Relaxed structures from a DFT study of an N vacancy near the interface of Si3N4 on Si(001)

They can include metastable forms and reference structures, such as a clean host or a free molecule. Learned potentials proposed many of the starting structures, and made any amorphous part.

A periodic cell (H18N71Si163, net moment 1 μB), relaxed in r2SCAN:
252
Lattice="11.5491 0 0 0 11.5491 0 0.5542 0.4135 28.1478" pbc="T T T"
N 6.847 3.52 0.028
N 11.383 5.036 0.081
Si 6.572 8.926 0.055
N 6.58 10.609 0.168
H 0.081 6.002 0.261
N 4.02 3.958 0.475
N 4.156 0.17 0.6
Si 9.726 0.442 0.819
Si 9.912 4.55 0.975
Si 9.723 8.449 0.973
Si 2.462 3.47 1.154
Si 5.627 3.792 1.215
Si 2.81 7.718 1.336
Si 2.542 11.504 1.26
Si 5.647 11.386 1.44
Si 5.207 7.818 1.554
Si 9.97 2.363 2.223
Si 2.112 5.662 2.354
Si 9.762 6.375 2.381
Si 5.877 5.794 2.517
Si 9.63 10.185 2.49
Si 5.984 1.907 2.578
Si 2.155 9.624 2.593
Si 2.265 1.805 2.709
Si 5.713 9.652 2.952
Si 8.03 2.153 3.724
Si 0.173 6.046 3.711
Si 0.199 2.142 3.796
Si 7.866 6.039 3.778
Si 0.091 9.869 3.781
Si 3.957 5.761 3.894
Si 7.824 9.832 3.964
Si 4.141 1.923 4.062
Si 3.832 9.72 4.234
Si 0.177 4.1 5.119
Si 7.923 4.067 5.121
Si 0.158 0.215 5.199
Si 7.887 0.261 5.227
Si 0.157 7.914 5.154
Si 4.039 3.918 5.309
Si 3.94 7.685 5.329
Si 7.847 7.872 5.252
Si 3.998 0.113 5.499
Si 9.82 4.05 6.523
Si 9.801 0.172 6.604
Si 2.055 4.023 6.572
Si 6.014 4.022 6.566
Si 2.012 7.833 6.622
Si 5.923 7.827 6.606
Si 9.801 7.847 6.564
Si 2.005 0.193 6.694
Si 6.006 0.177 6.688
Si 9.803 2.142 7.921
Si 9.804 5.938 7.944
Si 2.03 2.144 7.992
Si 5.97 2.138 7.984
Si 2.045 5.922 7.97
Si 5.96 5.921 7.966
Si 5.963 9.746 7.977
Si 2.059 9.757 7.977
Si 9.797 9.76 7.955
Si 4 2.146 9.299
Si 7.901 2.141 9.321
Si 4.001 5.949 9.292
Si 7.879 5.94 9.319
Si 11.701 5.923 9.345
Si 7.875 9.731 9.342
Si 4.01 9.766 9.308
Si 11.677 2.143 9.353
Si 11.708 9.737 9.352
Si 4.008 0.176 10.597
Si 7.883 0.174 10.605
Si 11.709 0.165 10.625
Si 3.991 4.062 10.685
Si 7.873 4.058 10.719
Si 11.706 4.052 10.748
Si 4.006 7.84 10.702
Si 7.863 7.812 10.743
Si 11.715 7.812 10.749
Si 5.941 0.214 11.923
Si 2.094 0.197 11.958
Si 5.908 4.078 12.046
Si 9.793 11.658 11.964
Si 2.103 4.073 12.099
Si 9.788 4.063 12.097
Si 2.107 7.826 12.12
Si 5.91 7.825 12.103
Si 9.786 7.781 12.113
Si 9.802 2.043 13.26
Si 5.875 2.117 13.311
Si 2.063 9.848 13.33
Si 5.97 9.865 13.283
Si 2.138 2.096 13.352
Si 9.784 9.755 13.364
Si 2.13 5.928 13.599
Si 5.875 5.909 13.559
Si 9.794 5.915 13.594
Si 7.851 2.004 14.518
Si 11.719 2.014 14.592
Si 4.035 10.016 14.57
Si 7.852 9.742 14.692
Si 11.701 9.77 14.719
Si 4.017 2.191 14.787
Si 7.805 5.848 14.919
Si 11.755 5.919 14.987
Si 4.016 5.927 15.107
Si 7.832 11.726 15.944
Si 7.871 3.733 16.047
Si 4.122 8.218 15.973
Si 11.637 11.719 16.023
Si 4.002 0.274 16.119
Si 11.701 3.783 16.092
Si 7.768 7.866 16.156
Si 11.842 7.969 16.252
Si 3.983 3.82 16.554
H 9.62 9.782 17.141
Si 9.682 0.678 17.286
Si 9.783 3.151 17.287
Si 9.744 8.292 17.314
Si 2.367 8.664 17.402
Si 5.998 11.714 17.405
Si 1.99 11.777 17.4
Si 5.903 8.531 17.473
Si 6.162 3.252 17.593
Si 1.796 3.307 17.717
N 6.059 10.138 18.194
N 2.123 10.237 18.262
N 6.192 1.594 18.449
N 1.631 1.637 18.481
N 2.783 7.41 18.549
N 5.662 7.354 18.73
N 6.69 4.424 18.836
H 6.387 6.639 18.769
N 9.793 3.995 18.879
N 1.318 4.521 18.925
H 11.592 7.191 18.925
H 6.81 10.111 18.897
N 4.006 5.042 19.394
Si 4.198 6.78 19.393
Si 9.944 11.151 19.395
Si 1.373 7.325 19.55
N 11.153 9.884 19.452
Si 8.206 4.134 19.647
Si 9.838 8.714 19.618
Si 11.321 4.248 19.755
Si 1.268 10.137 19.8
Si 0.784 1.365 20.048
Si 5.368 4.144 20.068
N 8.765 10.08 20.108
N 10.674 0.861 20.235
Si 6.218 1.896 20.202
Si 2.464 4.867 20.238
H 10.057 1.645 20.419
N 7.691 2.725 20.617
N 1.68 8.722 20.558
N 0.495 2.924 20.652
N 1.763 6.311 20.819
N 1.604 11.536 20.806
H 4.004 10.22 20.87
N 9.311 7.782 20.999
H 6.169 8.799 20.953
N 8.381 5.103 21.081
N 4.193 7.095 21.176
N 10.946 5.069 21.268
N 5.89 0.708 21.472
H 6.552 5.539 21.521
Si 2.624 7.688 21.529
N 5.754 4.909 21.591
Si 8.368 9.249 21.598
Si 9.604 6.171 21.686
N 6.637 9.315 21.698
N 3.096 4.307 21.765
N 4.003 10.397 21.876
Si 11.23 3.48 22.036
Si 8.254 3.634 21.985
Si 4.317 5.606 22.168
Si 2.671 11.473 22.223
Si 4.915 1.889 22.336
N 9.741 2.785 22.339
Si 5.698 10.65 22.264
N 3.191 1.573 22.363
H 11.615 8.75 22.466
Si 2.499 3.086 22.833
H 11.04 11.554 22.813
N 11.325 7.969 23.044
N 2.438 8.066 23.109
N 0.81 3.025 23.208
N 8.979 9.551 23.236
N 9.297 6.427 23.424
N 7.978 3.828 23.702
Si 9.835 8.092 23.827
N 2.115 10.836 23.806
N 10.906 11.524 23.824
N 8.223 0.946 23.881
Si 9.089 2.427 23.88
N 4.241 5.892 23.875
Si 1.125 7.42 23.92
N 5.442 1.985 23.979
N 6.069 10.834 23.988
N 1.375 5.773 24.062
H 4.479 7.944 24.17
Si 9.243 11.087 24.197
Si 2.687 9.239 24.308
N 3.083 3.504 24.378
Si 6.613 0.858 24.523
H 0.609 5.261 24.492
Si 8.39 5.34 24.479
Si 2.836 5.185 24.73
N 4.326 8.813 24.671
Si 11.98 2.737 24.837
Si 0.818 11.534 24.782
N 7.034 6.301 24.884
N 10.268 2.529 25.044
Si 5.489 5.634 25.018
Si 4.45 2.793 25.146
N 1.422 8.421 25.319
Si 5.571 9.769 25.268
N 1.29 1.486 25.549
N 10.114 8.395 25.551
N 5.224 4.15 25.824
N 11.942 4.086 25.891
N 8.826 10.833 25.875
N 9.106 4.891 26.01
Si 10.3 3.73 26.235
N 11.915 10.7 26.154
N 6.59 0.972 26.254
N 6.994 8.839 26.279
Si 11.682 9.023 26.261
N 3.915 1.734 26.386
Si 6.76 7.079 26.439
Si 8.832 9.214 26.357
N 2.803 5.341 26.475
N 4.746 10.567 26.505
N 5.176 6.539 26.557
Si 5.028 0.609 27.032
Si 2.287 1.717 26.974
H 4.039 10.01 26.968
Si 4.426 5.09 27.082
Si 8.019 11.914 27.078
Si 1.404 4.583 27.152
H 10.248 3.248 27.613
Si 8.569 5.074 27.679
N 7.77 6.572 27.69
Si 12.001 11.058 27.835
N 9.047 1.32 27.928
N 2.033 3.193 27.95
N 11.611 9.23 28.03
N 2.029 11.878 28.019
H 7.744 2.967 28.129
H 8.374 7.296 28.07
H 2.985 8.319 28.053
N 8.853 8.974 28.064

A periodic cell (H18N71Si163, charge +1), relaxed in r2SCAN:
252
Lattice="11.5491 0 0 0 11.5491 0 0.5542 0.4135 28.1478" pbc="T T T"
N 6.849 3.535 0.028
N 11.389 5.031 0.085
Si 6.569 8.95 0.058
N 6.557 10.638 0.129
H 0.102 5.991 0.279
N 4.028 3.954 0.474
N 4.154 0.203 0.581
Si 9.72 0.455 0.81
Si 9.917 4.555 0.986
Si 9.723 8.462 0.972
Si 2.47 3.47 1.156
Si 5.634 3.804 1.222
Si 2.809 7.728 1.33
Si 2.543 11.516 1.251
Si 5.645 11.412 1.427
Si 5.206 7.831 1.549
Si 9.965 2.368 2.226
Si 2.116 5.669 2.352
Si 9.764 6.388 2.381
Si 5.88 5.809 2.518
Si 9.63 10.199 2.486
Si 5.985 1.92 2.583
Si 2.157 9.635 2.585
Si 2.262 1.808 2.709
Si 5.715 9.672 2.938
Si 8.03 2.161 3.73
Si 0.176 6.055 3.709
Si 0.196 2.147 3.797
Si 7.868 6.05 3.779
Si 0.094 9.881 3.776
Si 3.958 5.771 3.894
Si 7.823 9.845 3.958
Si 4.138 1.93 4.063
Si 3.835 9.731 4.227
Si 0.174 4.108 5.118
Si 7.921 4.077 5.123
Si 0.157 0.222 5.201
Si 7.886 0.268 5.229
Si 0.157 7.924 5.151
Si 7.846 7.884 5.249
Si 4.037 3.926 5.309
Si 3.94 7.697 5.326
Si 3.996 0.12 5.499
Si 9.819 4.056 6.524
Si 9.8 0.177 6.606
Si 2.053 4.03 6.572
Si 6.011 4.029 6.566
Si 2.011 7.843 6.621
Si 5.921 7.835 6.605
Si 9.8 7.856 6.561
Si 2.004 0.199 6.695
Si 6.004 0.182 6.689
Si 9.8 2.147 7.922
Si 9.801 5.946 7.943
Si 2.027 2.15 7.992
Si 5.967 2.143 7.985
Si 2.041 5.93 7.969
Si 5.957 5.928 7.965
Si 2.055 9.764 7.981
Si 5.96 9.752 7.979
Si 9.794 9.766 7.956
Si 3.997 2.15 9.299
Si 7.898 2.144 9.322
Si 7.876 5.944 9.319
Si 11.696 5.929 9.347
Si 3.997 5.953 9.292
Si 7.872 9.735 9.344
Si 4.007 9.77 9.31
Si 11.673 2.146 9.355
Si 11.702 9.742 9.356
Si 4.003 0.18 10.599
Si 7.878 0.177 10.607
Si 11.701 0.17 10.631
Si 3.986 4.065 10.684
Si 7.869 4.06 10.719
Si 11.699 4.056 10.748
Si 4.002 7.843 10.704
Si 7.859 7.816 10.744
Si 11.707 7.817 10.754
Si 5.936 0.215 11.925
Si 2.089 0.196 11.96
Si 5.903 4.079 12.044
Si 9.784 11.663 11.973
Si 2.097 4.073 12.097
Si 9.781 4.064 12.101
Si 2.102 7.826 12.121
Si 5.906 7.826 12.104
Si 9.777 7.785 12.119
Si 9.788 2.048 13.274
Si 5.869 2.119 13.313
Si 2.057 9.847 13.334
Si 5.964 9.866 13.285
Si 2.126 2.095 13.352
Si 9.776 9.758 13.374
Si 2.122 5.925 13.597
Si 5.871 5.907 13.557
Si 9.787 5.915 13.598
Si 7.835 2.01 14.537
Si 11.71 2.01 14.597
Si 4.031 10.006 14.574
Si 7.84 9.749 14.702
Si 11.697 9.764 14.724
Si 4.009 2.182 14.783
Si 7.796 5.853 14.924
Si 11.748 5.915 14.988
Si 4.01 5.922 15.099
Si 4.118 8.203 15.975
Si 7.819 11.731 15.964
Si 11.631 11.712 16.026
Si 3.988 0.268 16.118
Si 7.859 3.744 16.07
Si 11.691 3.781 16.096
Si 7.761 7.87 16.161
Si 11.839 7.96 16.255
Si 3.966 3.812 16.542
H 9.619 9.779 17.154
Si 9.678 0.67 17.295
Si 9.775 3.141 17.29
Si 9.741 8.287 17.312
Si 2.366 8.64 17.405
Si 5.97 11.697 17.412
Si 1.982 11.763 17.401
Si 5.894 8.518 17.477
Si 6.132 3.252 17.6
Si 1.789 3.298 17.714
N 6.047 10.127 18.208
N 2.123 10.219 18.263
N 1.63 1.628 18.486
N 6.157 1.593 18.481
N 2.789 7.37 18.55
N 5.656 7.338 18.738
N 9.783 3.982 18.892
N 6.637 4.332 18.931
N 1.32 4.514 18.931
H 6.435 6.702 18.875
H 11.593 7.16 18.928
H 6.823 10.099 18.883
N 4.018 4.994 19.439
Si 4.2 6.749 19.396
Si 9.944 11.143 19.402
Si 1.375 7.295 19.547
N 11.148 9.873 19.463
Si 9.831 8.703 19.613
Si 8.21 4.097 19.674
Si 11.319 4.241 19.756
Si 1.265 10.118 19.793
Si 0.782 1.357 20.045
N 8.758 10.074 20.112
N 10.676 0.852 20.248
Si 6.319 1.804 20.207
Si 5.357 4.14 20.174
Si 2.456 4.844 20.256
H 10.06 1.635 20.435
N 1.683 8.701 20.545
N 7.726 2.679 20.653
N 0.503 2.919 20.656
N 1.767 6.293 20.831
H 4.019 10.243 20.845
N 1.604 11.523 20.8
N 9.299 7.767 20.994
H 6.168 8.772 20.955
N 8.373 5.077 21.099
N 4.196 7.079 21.181
N 10.942 5.062 21.268
N 5.909 0.671 21.468
Si 2.623 7.68 21.528
H 6.572 5.489 21.623
Si 8.373 9.235 21.598
N 5.752 4.886 21.685
Si 9.601 6.164 21.693
N 6.636 9.286 21.702
N 3.114 4.298 21.784
N 4.006 10.4 21.855
Si 11.241 3.481 22.04
Si 8.285 3.617 22.016
Si 4.307 5.625 22.205
Si 2.659 11.455 22.206
N 3.195 1.588 22.317
Si 4.89 1.792 22.284
Si 5.694 10.594 22.286
N 9.764 2.777 22.359
H 11.606 8.759 22.473
Si 2.491 3.098 22.849
H 11.037 11.565 22.798
N 11.321 7.967 23.039
N 2.438 8.073 23.104
N 0.813 3.023 23.214
N 8.976 9.543 23.232
N 9.3 6.419 23.427
N 7.994 3.816 23.721
Si 9.835 8.087 23.833
N 2.122 10.847 23.791
N 10.907 11.525 23.809
N 8.229 0.945 23.852
N 5.455 2.047 23.872
Si 9.109 2.418 23.899
N 4.23 5.914 23.9
Si 1.124 7.428 23.918
N 6.051 10.851 23.985
N 1.372 5.78 24.067
H 4.473 7.934 24.192
Si 9.246 11.081 24.184
Si 2.69 9.244 24.307
N 3.084 3.516 24.379
Si 6.62 0.879 24.481
H 0.606 5.272 24.505
Si 8.398 5.336 24.495
Si 2.829 5.199 24.748
N 4.332 8.826 24.656
Si 11.982 2.738 24.847
Si 0.816 11.539 24.773
N 7.041 6.301 24.885
Si 5.494 5.643 25.027
N 10.276 2.517 25.067
Si 4.457 2.81 25.123
N 1.423 8.434 25.311
Si 5.577 9.769 25.278
N 1.304 1.486 25.532
N 10.112 8.403 25.551
N 5.236 4.15 25.814
N 11.949 4.088 25.893
N 8.818 10.841 25.855
N 9.117 4.889 26.02
N 11.911 10.709 26.143
N 6.584 1.004 26.206
N 3.926 1.724 26.334
Si 10.309 3.728 26.254
N 6.992 8.847 26.265
Si 11.681 9.033 26.261
Si 6.768 7.086 26.443
Si 8.829 9.226 26.355
N 2.809 5.345 26.483
N 4.747 10.577 26.5
N 5.186 6.537 26.561
Si 5.038 0.619 27.017
Si 2.301 1.716 26.957
H 4.061 10.017 26.99
Si 4.434 5.087 27.087
Si 8.016 11.935 27.051
Si 1.411 4.579 27.16
H 10.272 3.251 27.632
Si 8.578 5.085 27.691
N 7.788 6.587 27.685
Si 12.001 11.072 27.828
N 9.047 1.332 27.905
N 2.055 3.187 27.936
H 2.985 8.327 28.046
N 11.609 9.242 28.024
N 2.038 11.881 28.001
H 7.746 2.982 28.129
H 8.379 7.314 28.079
N 8.848 9.001 28.062

A periodic cell (H18N71Si163, charge +1), relaxed in r2SCAN:
252
Lattice="11.5491 0 0 0 11.5491 0 0.5542 0.4135 28.1478" pbc="T T T"
N 6.878 3.523 0.023
N 11.425 5.041 0.053
Si 6.589 8.941 0.062
N 6.589 10.629 0.144
H 0.127 6.004 0.245
N 4.054 3.953 0.443
N 4.177 0.215 0.577
Si 9.737 0.459 0.805
Si 9.955 4.555 0.959
Si 9.741 8.464 0.977
Si 2.494 3.479 1.13
Si 5.653 3.801 1.205
Si 2.565 11.527 1.242
Si 2.823 7.732 1.326
Si 5.663 11.41 1.423
Si 5.22 7.83 1.551
Si 9.986 2.374 2.216
Si 2.132 5.671 2.339
Si 9.784 6.381 2.367
Si 5.893 5.804 2.51
Si 9.64 10.204 2.486
Si 5.999 1.922 2.577
Si 2.168 9.644 2.576
Si 2.279 1.822 2.695
Si 5.721 9.674 2.939
Si 8.044 2.168 3.722
Si 0.191 6.054 3.701
Si 0.213 2.152 3.79
Si 7.884 6.048 3.767
Si 0.104 9.884 3.771
Si 3.969 5.771 3.886
Si 7.831 9.848 3.956
Si 4.15 1.936 4.055
Si 3.84 9.734 4.224
Si 0.183 4.11 5.115
Si 7.93 4.081 5.119
Si 0.165 7.924 5.143
Si 0.166 0.227 5.196
Si 7.893 0.274 5.225
Si 7.855 7.883 5.241
Si 4.041 3.93 5.305
Si 3.944 7.697 5.319
Si 3.999 0.125 5.493
Si 9.826 4.061 6.522
Si 9.806 0.183 6.602
Si 2.057 4.033 6.572
Si 6.015 4.035 6.56
Si 2.015 7.842 6.617
Si 5.926 7.836 6.596
Si 9.807 7.857 6.557
Si 2.008 0.203 6.694
Si 6.007 0.188 6.682
Si 9.803 2.152 7.922
Si 9.803 5.949 7.945
Si 5.964 2.15 7.977
Si 2.026 2.154 7.993
Si 2.039 5.933 7.973
Si 5.955 5.932 7.961
Si 2.056 9.764 7.976
Si 5.961 9.755 7.968
Si 9.796 9.77 7.951
Si 3.996 2.155 9.297
Si 7.892 2.153 9.315
Si 7.872 5.949 9.316
Si 3.996 5.957 9.293
Si 7.87 9.739 9.335
Si 4.008 9.772 9.303
Si 11.673 2.15 9.361
Si 11.694 5.932 9.357
Si 11.704 9.743 9.354
Si 4 0.182 10.592
Si 7.867 0.184 10.594
Si 11.701 0.169 10.632
Si 3.981 4.069 10.687
Si 7.858 4.066 10.717
Si 3.997 7.849 10.703
Si 7.85 7.822 10.739
Si 11.694 4.057 10.762
Si 11.697 7.824 10.763
Si 5.929 0.22 11.919
Si 2.092 0.201 11.961
Si 9.77 11.666 11.955
Si 2.098 4.076 12.11
Si 5.894 4.083 12.051
Si 9.764 4.062 12.104
Si 2.098 7.838 12.125
Si 5.899 7.833 12.105
Si 9.757 7.79 12.126
Si 9.779 2.038 13.267
Si 5.866 2.118 13.313
Si 2.05 9.857 13.344
Si 5.95 9.875 13.285
Si 2.134 2.094 13.364
Si 9.733 9.774 13.366
Si 2.111 5.941 13.603
Si 5.859 5.917 13.563
Si 9.762 5.914 13.602
Si 7.83 1.976 14.534
Si 11.704 2.016 14.585
Si 4.03 10.03 14.588
Si 7.804 9.761 14.723
Si 11.656 9.799 14.692
Si 4.022 2.179 14.802
Si 7.772 5.822 14.943
Si 11.727 5.924 14.979
Si 4.001 5.947 15.112
Si 4.085 8.248 16.018
Si 7.771 11.73 16.016
Si 11.599 11.728 16.021
Si 7.848 3.691 16.07
Si 11.699 3.788 16.081
Si 3.984 0.272 16.162
Si 7.748 7.859 16.165
Si 11.762 7.995 16.202
Si 3.977 3.817 16.555
H 9.56 9.808 17.136
Si 9.652 0.679 17.309
Si 9.793 3.138 17.278
Si 9.702 8.323 17.321
Si 2.228 8.729 17.341
Si 1.948 11.794 17.396
Si 5.918 8.55 17.509
Si 5.941 11.708 17.524
Si 6.134 3.193 17.631
Si 1.797 3.303 17.704
H 5.439 6.474 17.81
N 6.045 10.102 18.321
N 2.056 10.258 18.263
N 1.618 1.645 18.474
N 2.554 7.479 18.497
N 6.106 1.621 18.589
N 5.524 7.086 18.639
N 6.798 4.423 18.771
N 9.844 3.983 18.871
N 1.356 4.524 18.916
H 11.427 7.143 19.01
H 6.824 10.095 18.997
N 3.995 5.196 19.329
Si 3.915 6.938 19.364
N 11.1 9.9 19.441
Si 9.899 11.168 19.428
Si 1.22 7.343 19.59
Si 9.796 8.726 19.623
Si 8.281 4.085 19.652
Si 11.363 4.242 19.749
Si 5.664 5.246 19.699
Si 1.209 10.158 19.806
Si 0.792 1.363 20.047
N 10.677 0.871 20.24
Si 2.5 4.869 20.22
N 8.723 10.081 20.152
Si 6.315 1.783 20.365
H 10.074 1.656 20.453
N 7.759 2.696 20.604
N 0.537 2.925 20.643
N 1.541 8.731 20.59
N 1.788 6.324 20.789
N 1.604 11.536 20.809
H 4.064 10.262 20.851
N 9.316 7.762 20.994
N 8.438 5.066 21.075
N 4.13 7.265 21.103
N 10.991 5.067 21.261
H 6.085 8.482 21.253
N 5.816 5.275 21.379
N 6.051 0.497 21.524
Si 2.553 7.755 21.536
Si 8.355 9.195 21.63
N 3.169 4.349 21.729
H 6.717 5.55 21.746
Si 9.648 6.162 21.688
N 6.633 9.148 21.794
N 4.014 10.368 21.867
Si 11.287 3.48 22.034
Si 8.341 3.598 21.978
Si 4.325 5.706 22.102
Si 5.003 1.8 22.179
Si 2.704 11.474 22.213
N 3.259 1.578 22.28
N 9.809 2.762 22.342
Si 5.723 10.524 22.319
H 11.63 8.776 22.525
Si 2.573 3.092 22.78
H 11.062 11.545 22.801
N 11.345 7.959 23.055
N 2.449 8.074 23.126
N 0.882 3.025 23.182
N 9.002 9.53 23.243
N 9.337 6.407 23.418
N 8.018 3.814 23.676
N 4.315 5.9 23.814
Si 9.857 8.079 23.845
N 2.147 10.846 23.798
N 10.932 11.51 23.812
N 8.257 0.931 23.862
N 5.49 1.999 23.855
Si 9.133 2.401 23.88
Si 1.143 7.419 23.947
N 1.423 5.774 24.037
N 6.087 10.801 24.021
H 4.484 7.931 24.208
Si 9.27 11.071 24.192
N 3.145 3.511 24.32
Si 2.705 9.25 24.326
Si 6.63 0.85 24.473
H 0.676 5.247 24.488
Si 8.436 5.321 24.478
Si 2.893 5.183 24.687
N 4.338 8.813 24.687
Si 12.033 2.746 24.81
Si 0.842 11.54 24.773
N 7.091 6.3 24.869
N 10.322 2.523 25.027
Si 5.544 5.637 24.989
Si 4.508 2.782 25.069
N 1.439 8.428 25.333
Si 5.591 9.754 25.308
N 1.331 1.491 25.521
N 10.132 8.392 25.563
N 5.271 4.142 25.768
N 11.984 4.098 25.858
N 8.847 10.831 25.867
N 9.141 4.864 26.004
N 11.936 10.713 26.147
N 6.608 0.987 26.209
Si 10.35 3.717 26.228
N 3.956 1.734 26.32
N 7.012 8.835 26.285
Si 11.697 9.037 26.273
N 2.854 5.333 26.428
Si 6.801 7.073 26.432
Si 8.849 9.218 26.365
N 5.219 6.524 26.524
N 4.763 10.568 26.526
Si 2.333 1.725 26.939
Si 5.057 0.624 27.008
Si 4.471 5.069 27.044
H 4.066 10.024 27.017
Si 1.449 4.591 27.121
Si 8.034 11.928 27.052
H 10.332 3.237 27.607
Si 8.607 5.068 27.675
N 7.815 6.569 27.676
Si 12.025 11.082 27.828
N 9.066 1.334 27.9
N 2.079 3.201 27.915
H 3.002 8.328 28.04
N 11.627 9.253 28.033
N 2.06 11.896 27.994
H 7.773 2.968 28.128
H 8.399 7.297 28.077
N 8.867 8.986 28.07
